Relaxed crystal structures

Hf12Ti35Ru (Pm), relaxed in r2SCAN:
{"group": "Pm", "cell": {"a": 10.176, "b": 9.367, "c": 10.6, "beta": 118.55}, "sites": [["Hf", "1a", 0, 0, 0], ["Hf", "1a", 0.315, 0, 0.6466], ["Hf", "1a", 0.6485, 0, 0.334], ["Hf", "1b", 0.2986, 0.5, 0.6685], ["Hf", "1b", 0.6577, 0.5, 0.3228], ["Hf", "1b", 0.9756, 0.5, 0.9918], ["Hf", "2c", 0.0162, 0.258, 0.6635], ["Hf", "2c", 0.3395, 0.2327, 0.3295], ["Hf", "2c", 0.669, 0.268, 0.9965], ["Ti", "1a", 0.1438, 0, 0.324], ["Ti", "1a", 0.1578, 0, 0.8358], ["Ti", "1a", 0.3212, 0, 0.1361], ["Ti", "1a", 0.5084, 0, 0.0074], ["Ti", "1a", 0.514, 0, 0.52], ["Ti", "1a", 0.6534, 0, 0.8317], ["Ti", "1a", 0.8239, 0, 0.1569], ["Ti", "1a", 0.8265, 0, 0.6574], ["Ti", "1a", 0.9898, 0, 0.4879], ["Ti", "1b", 0.1628, 0.5, 0.3274], ["Ti", "1b", 0.33, 0.5, 0.1782], ["Ti", "1b", 0.4377, 0.5, 0.9861], ["Ti", "1b", 0.4828, 0.5, 0.4953], ["Ti", "1b", 0.6475, 0.5, 0.8066], ["Ti", "1b", 0.8241, 0.5, 0.6649], ["Ti", "1b", 0.8385, 0.5, 0.1801], ["Ti", "1b", 0.9818, 0.5, 0.4761], ["Ti", "2c", 0.0037, 0.2514, 0.1676], ["Ti", "2c", 0.1568, 0.2531, 0.4785], ["Ti", "2c", 0.1794, 0.2656, 0.9924], ["Ti", "2c", 0.3448, 0.2308, 0.8434], ["Ti", "2c", 0.4992, 0.2496, 0.1586], ["Ti", "2c", 0.4998, 0.2523, 0.6608], ["Ti", "2c", 0.6728, 0.2565, 0.5056], ["Ti", "2c", 0.8281, 0.2465, 0.819], ["Ti", "2c", 0.8354, 0.2424, 0.3274], ["Ru", "1b", 0.1215, 0.5, 0.8305]]}

Hf12Ti35Si (Amm2), relaxed in r2SCAN:
{"group": "Amm2", "cell": {"a": 9.396, "b": 18.04, "c": 10.437}, "sites": [["Hf", "2a", 0, 0, 0], ["Hf", "2b", 0.5, 0, 0.0072], ["Hf", "4c", 0.2453, 0, 0.6654], ["Hf", "4d", 0, 0.1627, 0.5079], ["Hf", "4e", 0.5, 0.1652, 0.5075], ["Hf", "8f", 0.2556, 0.1652, 0.1723], ["Ti", "2a", 0, 0, 0.4901], ["Ti", "4c", 0.2452, 0, 0.1727], ["Ti", "4d", 0, 0.0831, 0.259], ["Ti", "4d", 0, 0.0889, 0.7617], ["Ti", "4d", 0, 0.166, 0.0036], ["Ti", "4d", 0, 0.2498, 0.7556], ["Ti", "4e", 0.5, 0.0757, 0.2619], ["Ti", "4e", 0.5, 0.0821, 0.748], ["Ti", "4e", 0.5, 0.1674, 0.9955], ["Ti", "4e", 0.5, 0.2472, 0.7624], ["Ti", "8f", 0.2471, 0.2493, 0.921], ["Ti", "8f", 0.2501, 0.1687, 0.6807], ["Ti", "8f", 0.2524, 0.0857, 0.9151], ["Ti", "8f", 0.2553, 0.0777, 0.4194], ["Si", "2b", 0.5, 0, 0.5055]]}

Hf12Ti35P (Amm2), relaxed in r2SCAN:
{"group": "Amm2", "cell": {"a": 9.384, "b": 18.048, "c": 10.418}, "sites": [["Hf", "2a", 0, 0, 0], ["Hf", "2b", 0.5, 0, 0.0089], ["Hf", "4c", 0.2438, 0, 0.6664], ["Hf", "4d", 0, 0.1619, 0.509], ["Hf", "4e", 0.5, 0.1652, 0.5081], ["Hf", "8f", 0.2569, 0.1648, 0.174], ["Ti", "2a", 0, 0, 0.4881], ["Ti", "4c", 0.2443, 0, 0.174], ["Ti", "4d", 0, 0.0839, 0.2599], ["Ti", "4d", 0, 0.0894, 0.7629], ["Ti", "4d", 0, 0.1659, 0.0054], ["Ti", "4d", 0, 0.2502, 0.7559], ["Ti", "4e", 0.5, 0.075, 0.2636], ["Ti", "4e", 0.5, 0.0814, 0.7468], ["Ti", "4e", 0.5, 0.1675, 0.9955], ["Ti", "4e", 0.5, 0.2468, 0.7636], ["Ti", "8f", 0.2466, 0.2496, 0.9228], ["Ti", "8f", 0.2505, 0.1688, 0.6822], ["Ti", "8f", 0.253, 0.0858, 0.9155], ["Ti", "8f", 0.2562, 0.0775, 0.4213], ["P", "2b", 0.5, 0, 0.5067]]}

Hf12Ti35Be (Amm2), relaxed in r2SCAN:
{"group": "Amm2", "cell": {"a": 9.403, "b": 17.989, "c": 10.446}, "sites": [["Hf", "2a", 0, 0, 0.0038], ["Hf", "2b", 0.5, 0, 0], ["Hf", "4c", 0.2605, 0, 0.6625], ["Hf", "4d", 0, 0.1668, 0.501], ["Hf", "4e", 0.5, 0.1617, 0.5073], ["Hf", "8f", 0.2486, 0.1654, 0.1691], ["Ti", "2a", 0, 0, 0.5006], ["Ti", "4c", 0.2498, 0, 0.1699], ["Ti", "4d", 0, 0.0794, 0.2575], ["Ti", "4d", 0, 0.0826, 0.7516], ["Ti", "4d", 0, 0.1672, -0.0052], ["Ti", "4d", 0, 0.2468, 0.7571], ["Ti", "4e", 0.5, 0.0779, 0.2582], ["Ti", "4e", 0.5, 0.0875, 0.7548], ["Ti", "4e", 0.5, 0.1663, 0.9996], ["Ti", "4e", 0.5, 0.249, 0.7546], ["Ti", "8f", 0.253, 0.2489, 0.9172], ["Ti", "8f", 0.2482, 0.1673, 0.6755], ["Ti", "8f", 0.249, 0.0858, 0.913], ["Ti", "8f", 0.2527, 0.0778, 0.4156], ["Be", "2b", 0.5, 0, 0.4943]]}

Hf12Ti35Re (Amm2), relaxed in r2SCAN:
{"group": "Amm2", "cell": {"a": 9.393, "b": 18.045, "c": 10.488}, "sites": [["Re", "2a", 0, 0, 0.0498], ["Hf", "2a", 0, 0, 0.4996], ["Ti", "4d", 0, 0.0852, 0.2461], ["Ti", "4d", 0, 0.0918, 0.734], ["Ti", "4d", 0, 0.1671, 0.494], ["Hf", "4d", 0, 0.1599, 0.9853], ["Ti", "4d", 0, 0.2497, 0.7447], ["Ti", "2b", 0.5, 0, -0.0152], ["Hf", "2b", 0.5, 0, 0.4851], ["Ti", "4e", 0.5, 0.0776, 0.2385], ["Ti", "4e", 0.5, 0.0791, 0.7456], ["Ti", "4e", 0.5, 0.1673, 0.5062], ["Hf", "4e", 0.5, 0.1699, 0.9947], ["Ti", "4e", 0.5, 0.2461, 0.7357], ["Hf", "4c", 0.2283, 0, 0.8383], ["Ti", "4c", 0.2434, 0, 0.3206], ["Ti", "8f", 0.2534, 0.0795, 0.0803], ["Ti", "8f", 0.2523, 0.0853, 0.5814], ["Hf", "8f", 0.2577, 0.1668, 0.3293], ["Ti", "8f", 0.2546, 0.1671, 0.8189], ["Ti", "8f", 0.244, 0.2485, 0.5806]]}

Hf11Ti35AlSi (Pm), relaxed in r2SCAN:
{"group": "Pm", "cell": {"a": 10.42, "b": 9.383, "c": 10.351, "beta": 119.81}, "sites": [["Hf", "1a", 0, 0, 0], ["Hf", "1a", 0.3223, 0, 0.6654], ["Hf", "1a", 0.6683, 0, 0.3447], ["Ti", "1a", -0.0013, 0, 0.4917], ["Ti", "1a", 0.1562, 0, 0.343], ["Ti", "1a", 0.8284, 0, 0.1714], ["Ti", "1a", 0.1758, 0, 0.8477], ["Ti", "1a", 0.8152, 0, 0.6701], ["Ti", "1a", 0.3276, 0, 0.1613], ["Ti", "1a", 0.6609, 0, 0.8377], ["Ti", "1a", 0.4977, 0, 0.0033], ["Ti", "1a", 0.5026, 0, 0.5116], ["Hf", "1b", -0.0058, 0.5, 0.0041], ["Al", "1b", 0.3389, 0.5, 0.68], ["Hf", "1b", 0.6647, 0.5, 0.3371], ["Si", "1b", -0.0092, 0.5, 0.5068], ["Ti", "1b", 0.1608, 0.5, 0.3439], ["Ti", "1b", 0.8535, 0.5, 0.195], ["Ti", "1b", 0.162, 0.5, 0.8165], ["Ti", "1b", 0.8291, 0.5, 0.6678], ["Ti", "1b", 0.3313, 0.5, 0.165], ["Ti", "1b", 0.6587, 0.5, 0.8275], ["Ti", "1b", 0.4858, 0.5, -0.0009], ["Ti", "1b", 0.4875, 0.5, 0.5092], ["Hf", "2c", -0.01, 0.2421, 0.6672], ["Hf", "2c", 0.327, 0.2462, 0.3345], ["Hf", "2c", 0.6706, 0.2581, 0.0137], ["Ti", "2c", -0.001, 0.2457, 0.1763], ["Ti", "2c", 0.4931, 0.2478, 0.1666], ["Ti", "2c", 0.4911, 0.2519, 0.6721], ["Ti", "2c", 0.335, 0.2497, 0.8431], ["Ti", "2c", 0.6553, 0.254, 0.5125], ["Ti", "2c", 0.1691, 0.2552, -0.0022], ["Ti", "2c", 0.8208, 0.2506, 0.831], ["Ti", "2c", 0.1595, 0.2629, 0.5104], ["Ti", "2c", 0.8459, 0.2533, 0.3454]]}

Hf11Ti35VSi (Pm), relaxed in r2SCAN:
{"group": "Pm", "cell": {"a": 10.392, "b": 9.381, "c": 10.349, "beta": 119.53}, "sites": [["Hf", "1a", -0.0097, 0, -0.0076], ["Hf", "1a", 0.3254, 0, 0.6681], ["Hf", "1a", 0.6696, 0, 0.3343], ["Ti", "1a", -0.0054, 0, 0.4888], ["Ti", "1a", 0.1629, 0, 0.3355], ["Ti", "1a", 0.839, 0, 0.1789], ["Ti", "1a", 0.1734, 0, 0.8423], ["Ti", "1a", 0.8188, 0, 0.6671], ["Ti", "1a", 0.3278, 0, 0.1703], ["Ti", "1a", 0.6608, 0, 0.8235], ["Ti", "1a", 0.4852, 0, -0.0018], ["Ti", "1a", 0.4914, 0, 0.4994], ["Hf", "1b", 0, 0.5, 0], ["V", "1b", 0.311, 0.5, 0.6453], ["Hf", "1b", 0.6598, 0.5, 0.3373], ["Si", "1b", -0.0043, 0.5, 0.5035], ["Ti", "1b", 0.1418, 0.5, 0.3366], ["Ti", "1b", 0.8363, 0.5, 0.1728], ["Ti", "1b", 0.1635, 0.5, 0.8178], ["Ti", "1b", 0.8278, 0.5, 0.6589], ["Ti", "1b", 0.3276, 0.5, 0.1494], ["Ti", "1b", 0.6554, 0.5, 0.8342], ["Ti", "1b", 0.4976, 0.5, -0.0023], ["Ti", "1b", 0.5029, 0.5, 0.5177], ["Hf", "2c", -0.0073, 0.246, 0.664], ["Hf", "2c", 0.3265, 0.2624, 0.3352], ["Hf", "2c", 0.6685, 0.2437, 0.0085], ["Ti", "2c", -0.002, 0.2474, 0.1701], ["Ti", "2c", 0.4923, 0.2485, 0.1645], ["Ti", "2c", 0.4941, 0.2533, 0.6724], ["Ti", "2c", 0.336, 0.2553, 0.8402], ["Ti", "2c", 0.657, 0.2475, 0.5086], ["Ti", "2c", 0.1693, 0.2498, -0.0033], ["Ti", "2c", 0.8209, 0.2554, 0.8255], ["Ti", "2c", 0.1551, 0.2581, 0.5016], ["Ti", "2c", 0.8442, 0.2582, 0.3415]]}

Hf11Ti35VSi (Pm), relaxed in PBEsol:
{"group": "Pm", "cell": {"a": 10.269, "b": 9.283, "c": 10.229, "beta": 119.63}, "sites": [["Hf", "1a", -0.0097, 0, -0.0076], ["Hf", "1a", 0.3211, 0, 0.6681], ["Hf", "1a", 0.6672, 0, 0.3378], ["Ti", "1a", -0.0077, 0, 0.4864], ["Ti", "1a", 0.1602, 0, 0.3383], ["Ti", "1a", 0.8309, 0, 0.1743], ["Ti", "1a", 0.175, 0, 0.8473], ["Ti", "1a", 0.8117, 0, 0.667], ["Ti", "1a", 0.3238, 0, 0.1705], ["Ti", "1a", 0.6589, 0, 0.8288], ["Ti", "1a", 0.4868, 0, -0.0011], ["Ti", "1a", 0.4896, 0, 0.5005], ["Hf", "1b", -0.0045, 0.5, 0.0021], ["V", "1b", 0.3112, 0.5, 0.6503], ["Hf", "1b", 0.6581, 0.5, 0.3361], ["Si", "1b", -0.0057, 0.5, 0.5056], ["Ti", "1b", 0.1448, 0.5, 0.3433], ["Ti", "1b", 0.8389, 0.5, 0.1797], ["Ti", "1b", 0.1585, 0.5, 0.8145], ["Ti", "1b", 0.8277, 0.5, 0.6596], ["Ti", "1b", 0.3257, 0.5, 0.1526], ["Ti", "1b", 0.6478, 0.5, 0.8292], ["Ti", "1b", 0.491, 0.5, -0.0013], ["Ti", "1b", 0.4978, 0.5, 0.5172], ["Hf", "2c", -0.0105, 0.2434, 0.6652], ["Hf", "2c", 0.324, 0.26, 0.3359], ["Hf", "2c", 0.6665, 0.2494, 0.0098], ["Ti", "2c", -0.0037, 0.246, 0.1723], ["Ti", "2c", 0.4895, 0.2472, 0.1652], ["Ti", "2c", 0.4893, 0.2535, 0.6718], ["Ti", "2c", 0.3332, 0.2583, 0.8378], ["Ti", "2c", 0.6545, 0.249, 0.5096], ["Ti", "2c", 0.1676, 0.2522, -0.0028], ["Ti", "2c", 0.8175, 0.2555, 0.826], ["Ti", "2c", 0.1557, 0.2608, 0.507], ["Ti", "2c", 0.8429, 0.2574, 0.3428]]}

Hf15Ti47TaSi (Pm), relaxed in r2SCAN:
{"group": "Pm", "cell": {"a": 11.992, "b": 9.433, "c": 12.01, "beta": 119.9}, "sites": [["Ta", "1a", 0.1759, 0, 0.3322], ["Hf", "1a", 0.6605, 0, 0.3313], ["Hf", "1a", 0.1667, 0, 0.833], ["Hf", "1a", 0.6673, 0, 0.8342], ["Si", "1a", 0.417, 0, 0.3362], ["Ti", "1a", 0.921, 0, 0.3351], ["Ti", "1a", 0.4196, 0, 0.8391], ["Ti", "1a", 0.9219, 0, 0.8424], ["Ti", "1a", 0.1672, 0, 0.0898], ["Ti", "1a", 0.6631, 0, 0.082], ["Ti", "1a", 0.1623, 0, 0.5766], ["Ti", "1a", 0.6535, 0, 0.5778], ["Ti", "1a", 0.4198, 0, 0.0852], ["Ti", "1a", 0.9221, 0, 0.0869], ["Ti", "1a", 0.4198, 0, 0.5743], ["Ti", "1a", 0.9189, 0, 0.5783], ["Hf", "1b", 0.1689, 0.5, 0.3341], ["Hf", "1b", 0.6655, 0.5, 0.3341], ["Hf", "1b", 0.166, 0.5, 0.8317], ["Hf", "1b", 0.6688, 0.5, 0.837], ["Ti", "1b", 0.4214, 0.5, 0.3413], ["Ti", "1b", 0.9208, 0.5, 0.3409], ["Ti", "1b", 0.4189, 0.5, 0.8378], ["Ti", "1b", 0.9188, 0.5, 0.8373], ["Ti", "1b", 0.1623, 0.5, 0.0803], ["Ti", "1b", 0.6594, 0.5, 0.0803], ["Ti", "1b", 0.161, 0.5, 0.5795], ["Ti", "1b", 0.6631, 0.5, 0.5812], ["Ti", "1b", 0.4171, 0.5, 0.0797], ["Ti", "1b", 0.9208, 0.5, 0.0808], ["Ti", "1b", 0.4191, 0.5, 0.5805], ["Ti", "1b", 0.9183, 0.5, 0.5813], ["Hf", "2c", 0.3372, 0.2476, 0.1732], ["Hf", "2c", 0.8313, 0.253, 0.1658], ["Hf", "2c", 0.3333, 0.2486, 0.6667], ["Hf", "2c", 0.8331, 0.2464, 0.6668], ["Ti", "2c", 0.0797, 0.2489, 0.1642], ["Ti", "2c", 0.5806, 0.2514, 0.1595], ["Ti", "2c", 0.0802, 0.2487, 0.66], ["Ti", "2c", 0.5834, 0.2526, 0.6672], ["Ti", "2c", 0.3399, 0.2442, 0.4179], ["Ti", "2c", 0.8382, 0.2483, 0.419], ["Ti", "2c", 0.3384, 0.2497, 0.9217], ["Ti", "2c", 0.8399, 0.2494, 0.9214], ["Ti", "2c", 0.0839, 0.2459, 0.4159], ["Ti", "2c", 0.576, 0.2457, 0.4215], ["Ti", "2c", 0.0831, 0.2493, 0.9223], ["Ti", "2c", 0.5809, 0.2499, 0.92]]}

Hf11Ti35BeAl (Pm), relaxed in r2SCAN:
{"group": "Pm", "cell": {"a": 10.38, "b": 9.401, "c": 10.367, "beta": 119.89}, "sites": [["Hf", "1a", 0, 0, 0], ["Hf", "1a", 0.3266, 0, 0.6632], ["Hf", "1a", 0.6664, 0, 0.3374], ["Ti", "1a", -0.0004, 0, 0.4929], ["Ti", "1a", 0.157, 0, 0.3386], ["Ti", "1a", 0.8347, 0, 0.1727], ["Ti", "1a", 0.1715, 0, 0.8395], ["Ti", "1a", 0.8232, 0, 0.6669], ["Ti", "1a", 0.3302, 0, 0.1575], ["Ti", "1a", 0.6615, 0, 0.8308], ["Ti", "1a", 0.4955, 0, 0.0001], ["Ti", "1a", 0.5054, 0, 0.5104], ["Hf", "1b", -0.0045, 0.5, -0.0001], ["Al", "1b", 0.3288, 0.5, 0.6712], ["Hf", "1b", 0.6679, 0.5, 0.3374], ["Be", "1b", -0.0026, 0.5, 0.5062], ["Ti", "1b", 0.1619, 0.5, 0.3404], ["Ti", "1b", 0.8511, 0.5, 0.1889], ["Ti", "1b", 0.1664, 0.5, 0.8237], ["Ti", "1b", 0.826, 0.5, 0.6645], ["Ti", "1b", 0.3311, 0.5, 0.1622], ["Ti", "1b", 0.6582, 0.5, 0.827], ["Ti", "1b", 0.4905, 0.5, -0.0059], ["Ti", "1b", 0.49, 0.5, 0.5056], ["Hf", "2c", -0.0079, 0.2488, 0.6634], ["Hf", "2c", 0.3292, 0.2454, 0.3307], ["Hf", "2c", 0.6716, 0.2536, 0.0089], ["Ti", "2c", 0.0006, 0.2483, 0.1737], ["Ti", "2c", 0.4937, 0.2505, 0.1615], ["Ti", "2c", 0.493, 0.2539, 0.6684], ["Ti", "2c", 0.3351, 0.2501, 0.8378], ["Ti", "2c", 0.6595, 0.2519, 0.5086], ["Ti", "2c", 0.1698, 0.253, -0.0048], ["Ti", "2c", 0.8225, 0.2501, 0.8272], ["Ti", "2c", 0.1609, 0.2583, 0.5021], ["Ti", "2c", 0.8459, 0.2537, 0.3411]]}

Hf15Ti47CuSi (Pm), relaxed in r2SCAN:
{"group": "Pm", "cell": {"a": 12.038, "b": 9.401, "c": 11.984, "beta": 120.14}, "sites": [["Cu", "1a", 0.1547, 0, 0.3284], ["Hf", "1a", 0.664, 0, 0.3356], ["Hf", "1a", 0.1643, 0, 0.836], ["Hf", "1a", 0.6692, 0, 0.8322], ["Si", "1a", 0.416, 0, 0.3288], ["Ti", "1a", 0.9171, 0, 0.3307], ["Ti", "1a", 0.4174, 0, 0.8348], ["Ti", "1a", 0.9285, 0, 0.8557], ["Ti", "1a", 0.1774, 0, 0.1042], ["Ti", "1a", 0.6645, 0, 0.0823], ["Ti", "1a", 0.1722, 0, 0.5828], ["Ti", "1a", 0.6394, 0, 0.5695], ["Ti", "1a", 0.4214, 0, 0.0868], ["Ti", "1a", 0.9194, 0, 0.0911], ["Ti", "1a", 0.4101, 0, 0.5782], ["Ti", "1a", 0.9244, 0, 0.5746], ["Hf", "1b", 0.17, 0.5, 0.3379], ["Hf", "1b", 0.6623, 0.5, 0.3309], ["Hf", "1b", 0.1705, 0.5, 0.8362], ["Hf", "1b", 0.6648, 0.5, 0.8364], ["Ti", "1b", 0.4214, 0.5, 0.3471], ["Ti", "1b", 0.9241, 0.5, 0.3434], ["Ti", "1b", 0.4209, 0.5, 0.8421], ["Ti", "1b", 0.9166, 0.5, 0.8321], ["Ti", "1b", 0.1579, 0.5, 0.0821], ["Ti", "1b", 0.6594, 0.5, 0.0803], ["Ti", "1b", 0.1527, 0.5, 0.577], ["Ti", "1b", 0.6729, 0.5, 0.5871], ["Ti", "1b", 0.4204, 0.5, 0.0786], ["Ti", "1b", 0.9233, 0.5, 0.0813], ["Ti", "1b", 0.4204, 0.5, 0.5738], ["Ti", "1b", 0.9158, 0.5, 0.5872], ["Hf", "2c", 0.3392, 0.2551, 0.1695], ["Hf", "2c", 0.8304, 0.2568, 0.1647], ["Hf", "2c", 0.3324, 0.2585, 0.6667], ["Hf", "2c", 0.8316, 0.2345, 0.6667], ["Ti", "2c", 0.078, 0.2489, 0.1659], ["Ti", "2c", 0.581, 0.2492, 0.1587], ["Ti", "2c", 0.0802, 0.2492, 0.6601], ["Ti", "2c", 0.5802, 0.2533, 0.6628], ["Ti", "2c", 0.3297, 0.2347, 0.409], ["Ti", "2c", 0.8388, 0.2516, 0.4194], ["Ti", "2c", 0.3388, 0.2471, 0.9202], ["Ti", "2c", 0.8388, 0.2518, 0.9206], ["Ti", "2c", 0.0859, 0.2412, 0.4156], ["Ti", "2c", 0.5734, 0.248, 0.4207], ["Ti", "2c", 0.0823, 0.2501, 0.9241], ["Ti", "2c", 0.5799, 0.248, 0.9192]]}
